Relaxed surfaces of Y6Al2CB (Fm-3m)

Miller indices refer to the conventional cell with roughly a = 9.9 Å. A slab's termination, or an adsorbate's site, needn't be the most stable one. Unless it was free, the lattice is the bulk crystal's, which may come from another functional.

A (100) slab (6 Al, 3 B, 3 C and 18 Y atoms), relaxed in r2SCAN with the first 10 atoms held:
30
Lattice="7.0046 0 0 0 7.0046 0 0 0 27.7117" pbc="T T F"
C 0 0 12.603
Y 1.731 1.731 12.603
Y 5.274 1.731 12.603
B 3.502 3.502 12.603
Y 1.731 5.274 12.603
Y 5.274 5.274 12.603
Y 0 0 15.05
Al 3.502 0 15.08
Al 0 3.502 15.08
Y 3.502 3.502 15.109
B 0 0 7.664
Y 1.783 1.783 7.751
Y 5.222 1.783 7.751
C 3.502 3.502 7.76
Y 1.783 5.222 7.751
Y 5.222 5.222 7.751
Al 3.502 0 10
Al 0 3.502 10
Y 0 0 10.119
Y 3.502 3.502 10.116
Y 1.77 1.77 17.528
Y 5.235 1.77 17.528
Y 1.77 5.235 17.528
Y 5.235 5.235 17.528
B 0 0 17.635
C 3.502 3.502 17.62
Al 3.502 0 19.532
Al 0 3.502 19.532
Y 3.502 3.502 19.895
Y 0 0 19.991

A (311) slab (16 Al, 8 B, 8 C and 48 Y atoms), relaxed in r2SCAN with the first 22 atoms held:
80
Lattice="12.1323 0 0 4.0441 13.4128 0 0 0 27.2471" pbc="T T F"
B 10.11 0.61 12.13
B 12.132 7.316 12.13
Al 6.066 1.829 12.877
Y 12.156 1.843 12.886
Y 7.089 5.179 12.85
Y 13.155 5.157 12.886
Al 8.088 8.535 12.877
Y 14.178 8.55 12.886
Y 9.111 11.885 12.85
Y 15.177 11.863 12.886
C 2.022 3.048 13.624
C 4.044 9.755 13.624
Y 3.021 0.94 14.361
Y 9.087 0.918 14.397
Y 4.02 4.253 14.361
Al 10.11 4.268 14.37
Y 5.043 7.646 14.361
Y 11.109 7.625 14.397
Y 6.042 10.96 14.361
Al 12.132 10.974 14.37
B 6.066 5.487 15.117
B 8.088 12.193 15.117
Y 11.453 11.221 8.646
Y 2.738 4.545 8.672
Y 9.353 4.456 8.661
Y 3.833 8.106 8.673
Y 1.695 1.277 8.89
Y 4.777 11.413 8.904
Al 7.854 1.311 8.956
Al 9.997 7.936 8.966
B 3.778 2.474 9.203
B 5.851 9.255 9.2
Y 10.711 0.433 9.788
Y 6.035 3.672 9.825
Y 7.086 7.015 9.8
Y 5.084 0.329 9.868
Y 12.938 7.068 9.867
Y 8.132 10.314 9.855
Al 12.098 3.742 10.109
Al 14.102 10.311 10.109
C 8.054 4.885 10.523
C 10.125 11.585 10.483
C 4.726 13.216 10.497
Al 4.027 6.102 11.362
Y 3.215 2.815 11.541
Y 9.017 2.79 11.511
Y 10.05 6.091 11.462
Y 5.187 9.278 11.54
Y 11.1 9.485 11.451
Al 6.333 12.728 11.519
Y 12.062 12.79 11.507
Y 6.136 0.013 15.74
Al 11.865 0.075 15.728
Y 13.011 3.525 15.707
Y 9.181 10.013 15.736
Y 14.983 9.988 15.706
Y 7.098 3.318 15.796
Y 8.148 6.712 15.785
Al 2.039 6.701 15.885
C 10.144 7.918 16.724
C 5.385 13 16.75
C 8.074 1.218 16.764
Al 4.096 2.492 17.138
Al 6.1 9.061 17.138
Y 10.067 2.489 17.392
Y 5.261 5.735 17.38
Y 11.113 5.788 17.447
Y 12.163 9.131 17.422
Y 13.115 12.474 17.379
Y 7.488 12.37 17.459
B 12.347 3.548 18.047
B 14.42 10.329 18.044
Y 1.29 1.39 18.343
Al 8.201 4.868 18.281
Al 10.344 11.492 18.291
Y 4.371 11.527 18.357
Y 6.746 1.582 18.601
Y 2.233 4.698 18.574
Y 3.328 8.258 18.575
Y 8.845 8.348 18.587

A (331) slab (20 Al, 10 B, 10 C and 60 Y atoms), relaxed in r2SCAN with the first 38 atoms held:
100
Lattice="14.0092 0 0 3.5023 15.2662 0 0 0 26.663" pbc="T T F"
Y 3.502 3.242 11.62
Al 7.005 3.214 11.627
Y 10.507 3.242 11.62
Al 14.009 3.214 11.627
Y 5.274 10.852 11.647
Y 8.735 10.852 11.647
Y 12.279 10.852 11.647
Y 15.74 10.852 11.647
B 3.502 0.803 12.195
B 10.507 0.803 12.195
Y 1.772 6.021 12.743
Y 5.233 6.021 12.743
Y 8.776 6.021 12.743
Y 12.237 6.021 12.743
Y 7.005 13.631 12.77
Y 14.009 13.631 12.77
Al 3.502 13.659 12.763
Al 10.507 13.659 12.763
C 7.005 11.249 13.331
C 14.009 11.249 13.331
Y 1.731 1.21 13.92
Y 5.274 1.21 13.92
Y 8.735 1.21 13.92
Y 12.279 1.21 13.92
Al 3.502 8.838 13.9
Al 10.507 8.838 13.9
Y 7.005 8.867 13.893
Y 14.009 8.867 13.893
B 7.005 6.428 14.468
B 14.009 6.428 14.468
Al 3.502 4.017 15.036
Y 7.005 3.989 15.043
Al 10.507 4.017 15.036
Y 14.009 3.989 15.043
Y 5.274 11.646 15.016
Y 8.735 11.646 15.016
Y 12.279 11.646 15.016
Y 15.74 11.646 15.016
Y 6.528 1.757 7.685
Y 14.131 2.043 8.12
Y 15.64 9.729 8.435
Y 5.414 9.818 8.422
Y 8.623 9.816 8.434
Y 12.406 9.752 8.438
Al 3.456 2.575 8.571
Al 10.988 2.725 8.637
C 10.475 15.223 8.878
C 0.028 0.019 8.979
Y 8.961 5.144 9.222
Y 3.472 12.946 9.173
Y 10.598 12.972 9.318
Y 5.368 5.019 9.419
Y 1.904 5.203 9.377
Y 12.314 5.35 9.451
Al 14.045 12.375 9.469
Al 6.996 12.451 9.514
B 7.385 3.186 9.561
B 3.515 10.383 9.694
B 10.518 10.39 9.7
Y 8.73 0.76 10.182
Y 1.824 0.281 10.387
Y 12.304 0.335 10.465
Y 5.347 0.442 10.468
Al 7.009 7.978 10.567
Al 14.034 7.982 10.606
Y 3.569 8.007 10.663
Y 10.474 8.031 10.685
C 3.543 5.598 10.961
C 10.52 5.614 10.987
C 6.992 1.618 15.676
C 13.969 1.633 15.702
Y 3.436 14.491 16
Y 10.539 14.467 15.978
Al 6.98 14.516 16.057
Al 14.005 14.52 16.096
Y 12.165 6.789 16.195
Y 5.207 6.896 16.197
Y 1.678 6.951 16.276
Y 8.781 6.472 16.481
B 3.49 12.114 16.969
B 10.496 12.107 16.963
B 10.126 4.046 17.102
Al 14.018 10.047 17.149
Y 5.198 1.882 17.212
Y 12.143 2.213 17.244
Al 6.969 10.123 17.194
Y 1.599 2.028 17.286
Y 10.416 9.526 17.345
Y 8.55 2.087 17.441
Y 3.533 9.552 17.49
C 3.475 7.213 17.684
C 10.538 7.274 17.785
Al 6.524 4.506 18.026
Al 14.056 4.657 18.091
Y 8.608 12.746 18.225
Y 12.391 12.682 18.229
Y 15.6 12.68 18.241
Y 5.374 12.769 18.228
Y 3.381 5.189 18.543
Y 10.984 5.475 18.978

A (110) slab (6 Al, 3 B, 3 C and 18 Y atoms), relaxed in r2SCAN with the first 14 atoms held:
30
Lattice="7.0046 0 0 0 9.906 0 0 0 25.8482" pbc="T T F"
Y 1.731 0 11.194
Y 5.274 0 11.194
Y 1.772 4.953 11.152
Y 5.233 4.953 11.152
C 0 0 12.924
Y 0 2.447 12.924
Al 3.502 2.477 12.924
B 0 4.953 12.924
Al 3.502 7.43 12.924
Y 0 7.459 12.924
Y 1.731 0 14.655
Y 5.274 0 14.655
Y 1.772 4.953 14.696
Y 5.233 4.953 14.696
Y 6.03 0 8.076
Y 5.841 4.953 8.072
B 3.841 0 9.194
C 3.882 4.953 9.22
Y 3.523 2.534 9.285
Y 3.523 7.372 9.285
Al 6.903 2.497 9.725
Al 6.903 7.409 9.725
Al 6.903 2.497 16.123
Al 6.903 7.409 16.123
Y 3.523 2.534 16.564
C 3.882 4.953 16.628
Y 3.523 7.372 16.564
B 3.841 0 16.654
Y 6.03 0 17.772
Y 5.841 4.953 17.776
